Relaxed structures: R-3m NaHF2(01-12) on Fd-3m Si(100)

5 cells of NaHF2(01-12) on 6 of Si(100), with [4-3-11] along [01-3]; the film is strained by +3.7% and +2.3% in the plane and −3.3% along its normal. The learned potential PET-MAD placed the film on the substrate, for up to three pairs of terminations. DFT then relaxed up to 6 Å on each side of the interface, with the rest of the substrate held and the rest of the film rigid, and the same atoms of each slab alone.

The interface (70 F, 47 H, 35 Na and 102 Si atoms), relaxed in r2SCAN+rVV10:
254
Lattice="3.8403 7.6806 0 -7.6806 7.6806 0 0 0 56" pbc="T T F"
H -1.917 5.5 7.182
H 1.923 5.5 7.182
H -5.758 9.34 7.182
H -1.917 9.34 7.182
H 1.923 9.34 7.182
H -1.917 13.18 7.182
H -1.926 3.691 8.332
H -5.766 7.531 8.332
H -1.926 7.531 8.332
H 1.915 7.531 8.332
H -5.766 11.371 8.332
H -1.926 11.371 8.332
Si -1.92 2.223 8.556
Si -5.761 6.063 8.556
Si -1.92 6.063 8.556
Si 1.92 6.063 8.556
Si -5.761 9.904 8.556
Si -1.92 9.904 8.556
Si -0.001 1.896 9.847
Si -3.842 5.736 9.847
Si -0.001 5.736 9.847
Si -3.842 9.576 9.847
Si -0.001 9.576 9.847
Si -3.842 13.416 9.847
Si 0 3.818 11.203
Si -3.84 7.658 11.203
Si 0 7.658 11.203
Si -3.84 11.499 11.203
Si 0 11.499 11.203
Si -3.84 15.339 11.203
Si -1.921 3.842 12.559
Si 1.92 3.842 12.559
Si -5.761 7.683 12.559
Si -1.921 7.683 12.559
Si 1.92 7.683 12.559
Si -1.921 11.523 12.559
Si -1.92 1.92 13.914
Si -5.76 5.76 13.914
Si -1.92 5.76 13.914
Si 1.92 5.76 13.914
Si -5.76 9.601 13.914
Si -1.92 9.601 13.914
Si 0 1.92 15.272
Si -3.84 5.76 15.272
Si 0 5.76 15.272
Si -3.84 9.601 15.272
Si 0 9.601 15.272
Si -3.84 13.441 15.272
Si 0 0 16.63
Si -3.84 3.84 16.63
Si 0 3.84 16.63
Si -3.84 7.681 16.63
Si 0 7.681 16.63
Si -3.84 11.521 16.63
Si -1.92 3.84 17.987
Si 1.92 3.84 17.987
Si -5.76 7.681 17.987
Si -1.92 7.681 17.987
Si 1.92 7.681 17.987
Si -1.92 11.521 17.987
Si -1.92 1.92 19.345
Si -5.76 5.76 19.345
Si -1.92 5.76 19.345
Si 1.92 5.76 19.345
Si -5.76 9.601 19.345
Si -1.92 9.601 19.345
Si 0 1.92 20.703
Si -3.84 5.76 20.703
Si 0 5.76 20.703
Si -3.84 9.601 20.703
Si 0 9.601 20.703
Si -3.84 13.441 20.703
Si 0 0 22.061
Si -3.84 3.84 22.061
Si 0 3.84 22.061
Si -3.84 7.681 22.061
Si 0 7.681 22.061
Si -3.84 11.521 22.061
Si -1.92 3.84 23.418
Si 1.92 3.84 23.418
Si -5.76 7.681 23.418
Si -1.92 7.681 23.418
Si 1.92 7.681 23.418
Si -1.92 11.521 23.418
Si -1.92 1.92 24.776
Si -5.76 5.76 24.776
Si -1.92 5.76 24.776
Si 1.92 5.76 24.776
Si -5.76 9.601 24.776
Si -1.92 9.601 24.776
Si -3.851 5.697 26.116
Si -0.002 9.521 26.106
Si -3.835 9.684 26.114
Si -3.828 13.514 26.126
Si 0.004 1.928 26.175
Si -0.009 5.752 26.17
Si -3.873 7.7 27.345
Si -0.058 11.403 27.459
Si -3.845 11.631 27.484
Si 0.048 3.843 27.552
Si -7.643 7.704 27.573
Si -0.004 7.662 27.551
Si -1.967 3.674 28.831
Si -2.024 7.7 28.827
Si 1.909 7.629 28.938
Si -5.646 7.734 28.851
Si -1.949 11.501 28.877
Si -5.691 11.575 28.922
Si -2.878 5.677 29.594
Si -2.862 9.588 29.965
Si -5.129 5.76 30.052
Si -1.433 1.861 30.2
Si -5.24 9.628 30.195
Si 1.335 5.749 30.287
F -2.302 9.487 31.618
F 2.566 5.775 31.721
H -3.201 10.264 32.542
H 2.072 6.853 32.582
Na 1.513 3.56 32.704
Na -0.545 8.207 32.657
F 0.267 10.264 32.785
Na -2.918 13.024 32.774
Na -3.864 6.542 32.895
H -0.276 11.182 33.011
Na -1.402 2.305 33.103
H -1.055 5.278 33.054
F -1.671 6.365 33.108
F -5.916 7.329 33.129
F -3.696 10.843 33.142
F -0.546 4.364 33.159
F 1.692 7.537 33.176
H -6.42 8.285 33.193
F -0.863 12.174 33.314
F 0.677 1.628 33.382
F 1.716 3.838 35.029
F -0.655 8.379 35.01
F -3.088 12.963 35.092
F -3.768 6.843 35.181
F -1.505 2.199 35.34
H 1.19 4.755 35.421
Na -1.554 6.278 35.444
H -1.131 9.326 35.424
Na -4.692 4.745 35.52
H -4.257 7.802 35.499
Na 1.513 7.787 35.527
Na -3.838 10.866 35.508
H -3.514 13.955 35.472
Na 0.751 1.717 35.557
H -1.993 3.208 35.601
F 0.66 5.694 35.829
F -1.642 10.264 35.837
F -2.468 4.197 35.853
F -4.722 8.796 35.85
F -3.964 14.92 35.854
F 0.663 1.798 37.762
F -4.714 4.87 37.762
F -1.642 6.406 37.762
F 1.431 7.942 37.762
F -3.946 11.014 37.762
H 0.199 2.776 38.13
Na -2.486 4.312 38.13
H -5.177 5.848 38.13
Na 0.586 5.848 38.13
H -2.105 7.384 38.13
Na 3.658 7.384 38.13
Na -4.79 8.921 38.13
H 0.967 8.92 38.13
Na -1.718 10.457 38.13
H -4.409 11.992 38.13
F -0.26 3.755 38.498
F -5.637 6.827 38.498
F -2.564 8.364 38.498
F 0.508 9.9 38.498
F -4.869 12.972 38.498
F -2.651 4.584 40.353
F 0.421 6.121 40.353
F 3.494 7.657 40.353
F -4.955 9.193 40.353
F -1.883 10.729 40.353
H -0.81 0.954 40.721
Na -0.423 4.027 40.721
H -3.114 5.562 40.721
Na 2.649 5.563 40.721
Na -5.8 7.099 40.721
H -0.042 7.099 40.721
Na -2.727 8.635 40.721
H -5.418 10.171 40.721
Na 0.345 10.171 40.721
H -2.346 11.707 40.721
F -1.27 1.934 41.089
F -3.574 6.542 41.089
F -0.501 8.078 41.089
F -5.878 11.15 41.089
F -2.806 12.686 41.089
F -0.588 4.299 42.944
F 2.484 5.835 42.944
F -5.964 7.371 42.944
F -2.892 8.907 42.944
F 0.18 10.443 42.944
Na -1.433 2.205 43.312
Na 1.64 3.741 43.312
H -1.051 5.277 43.312
Na -3.737 6.813 43.312
H 2.021 6.813 43.312
H -6.428 8.349 43.312
Na -0.665 8.349 43.312
H -3.355 9.885 43.312
H -0.283 11.421 43.312
Na -2.969 12.958 43.312
F 0.793 1.648 43.68
F -4.583 4.72 43.68
F -1.511 6.256 43.68
F 1.561 7.792 43.68
F -3.815 10.865 43.68
F -1.48 2.327 45.589
F 1.593 3.863 45.589
F -3.784 6.936 45.589
F -0.712 8.472 45.589
F -3.016 13.08 45.589
H -1.969 3.306 45.894
H 1.103 4.842 45.894
H -4.273 7.914 45.894
H -1.201 9.45 45.894
H -3.505 14.059 45.894
Na 0.717 1.772 45.953
Na -4.659 4.844 45.953
Na -1.587 6.38 45.953
Na 1.485 7.916 45.953
Na -3.891 10.989 45.953
F -2.456 4.279 46.21
F 0.617 5.815 46.21
F -4.76 8.887 46.21
F -1.688 10.423 46.21
F -3.992 15.031 46.21
F 0.712 1.784 48.274
F -4.664 4.857 48.274
F -1.592 6.393 48.274
F 1.48 7.929 48.274
F -3.896 11.001 48.274
H 0.193 2.821 48.546
Na -2.46 4.287 48.468
Na 0.612 5.823 48.468
H -5.183 5.894 48.546
H -2.111 7.43 48.546
Na -4.764 8.895 48.468
H 0.961 8.966 48.546
Na -1.692 10.431 48.468
H -4.415 12.038 48.546
Na -3.996 15.04 48.468
F -0.285 3.778 48.748
F -5.662 6.85 48.748
F -2.59 8.386 48.748
F 0.483 9.922 48.748
F -4.894 12.994 48.748

The strained slab of R-3m NaHF2(01-12) alone (70 F, 35 H and 35 Na atoms), relaxed in r2SCAN+rVV10:
140
Lattice="3.8403 7.6806 0 -7.6806 7.6806 0 0 0 30.24" pbc="T T F"
F -0.535 4.274 7.094
F 2.537 5.809 7.094
F -5.912 7.346 7.094
F -2.84 8.882 7.094
F 0.233 10.418 7.094
H -1.01 5.222 7.301
H 2.062 6.758 7.301
H -6.386 8.295 7.3
H -3.314 9.831 7.3
H -0.242 11.367 7.301
Na -1.429 2.222 7.389
Na 1.643 3.758 7.389
Na -3.734 6.83 7.389
Na -0.662 8.367 7.389
Na -2.966 12.975 7.389
F 0.77 1.664 7.574
F -4.606 4.736 7.574
F -1.534 6.272 7.574
F 1.538 7.809 7.574
F -3.839 10.881 7.574
F -1.434 2.233 9.637
F 1.639 3.769 9.637
F -3.738 6.841 9.637
F -0.665 8.377 9.637
F -2.97 12.985 9.637
Na 0.768 1.671 9.892
H -1.924 3.213 9.948
Na -4.608 4.743 9.892
H 1.148 4.749 9.948
Na -1.536 6.28 9.892
H -4.227 7.822 9.948
Na 1.536 7.816 9.892
H -1.156 9.358 9.948
Na -3.84 10.888 9.892
H -3.46 13.966 9.948
F -2.41 4.19 10.247
F 0.662 5.727 10.247
F -4.715 8.799 10.247
F -1.643 10.335 10.247
F -3.947 14.943 10.247
F 0.702 1.785 12.164
F -4.674 4.857 12.164
F -1.602 6.393 12.164
F 1.47 7.929 12.164
F -3.906 11.002 12.164
H 0.239 2.763 12.532
Na -2.447 4.299 12.532
H -5.138 5.835 12.532
Na 0.626 5.835 12.532
H -2.065 7.371 12.532
Na -4.751 8.908 12.532
H 1.007 8.907 12.532
Na -1.679 10.444 12.532
H -4.37 11.979 12.532
Na -3.983 15.052 12.532
F -0.221 3.742 12.9
F -5.597 6.815 12.9
F -2.525 8.351 12.9
F 0.547 9.887 12.9
F -4.829 12.959 12.9
F -2.611 4.572 14.755
F 0.461 6.108 14.755
F 3.533 7.644 14.755
F -4.916 9.18 14.755
F -1.843 10.716 14.755
H -0.77 0.941 15.123
Na -0.384 4.014 15.123
H -3.075 5.55 15.123
Na 2.688 5.55 15.123
Na -5.76 7.086 15.123
H -0.002 7.086 15.123
Na -2.688 8.622 15.123
H -5.379 10.158 15.123
Na 0.384 10.158 15.123
H -2.307 11.694 15.123
F -1.23 1.921 15.491
F -3.534 6.529 15.491
F -0.462 8.065 15.491
F -5.838 11.137 15.491
F -2.766 12.673 15.491
F -0.549 4.286 17.346
F 2.524 5.822 17.346
F -5.925 7.358 17.346
F -2.853 8.894 17.346
F 0.22 10.43 17.346
Na -1.393 2.192 17.714
Na 1.679 3.728 17.714
H -1.012 5.264 17.714
Na -3.697 6.8 17.714
H 2.061 6.8 17.714
H -6.388 8.336 17.714
Na -0.625 8.336 17.714
H -3.316 9.872 17.714
H -0.244 11.409 17.714
Na -2.929 12.945 17.714
F -4.543 4.707 18.082
F -1.471 6.243 18.082
F 1.601 7.779 18.082
F -6.848 9.316 18.082
F -3.775 10.852 18.082
F -1.44 2.314 19.991
F 1.632 3.85 19.991
F -3.744 6.923 19.991
F -0.672 8.459 19.991
F -2.976 13.067 19.991
H -1.93 3.293 20.296
H 1.143 4.829 20.296
H -4.234 7.902 20.296
H -1.162 9.438 20.296
H -3.466 14.046 20.296
Na 0.757 1.759 20.355
Na -4.62 4.831 20.355
Na -1.547 6.367 20.355
Na 1.525 7.903 20.355
Na -3.852 10.976 20.355
F -2.416 4.266 20.612
F 0.656 5.802 20.612
F -4.72 8.874 20.612
F -1.648 10.41 20.612
F -3.952 15.019 20.612
F 0.752 1.772 22.676
F -4.625 4.844 22.676
F -1.553 6.38 22.676
F 1.52 7.916 22.676
F -3.857 10.988 22.676
H 0.233 2.809 22.948
Na -2.42 4.274 22.87
Na 0.652 5.81 22.87
H -5.144 5.881 22.948
H -2.071 7.417 22.948
Na -4.725 8.882 22.87
H 1.001 8.953 22.948
Na -1.652 10.418 22.87
H -4.375 12.025 22.948
Na -3.956 15.027 22.87
F -0.246 3.765 23.151
F -5.622 6.837 23.151
F -2.55 8.373 23.151
F 0.522 9.909 23.151
F -4.854 12.982 23.151
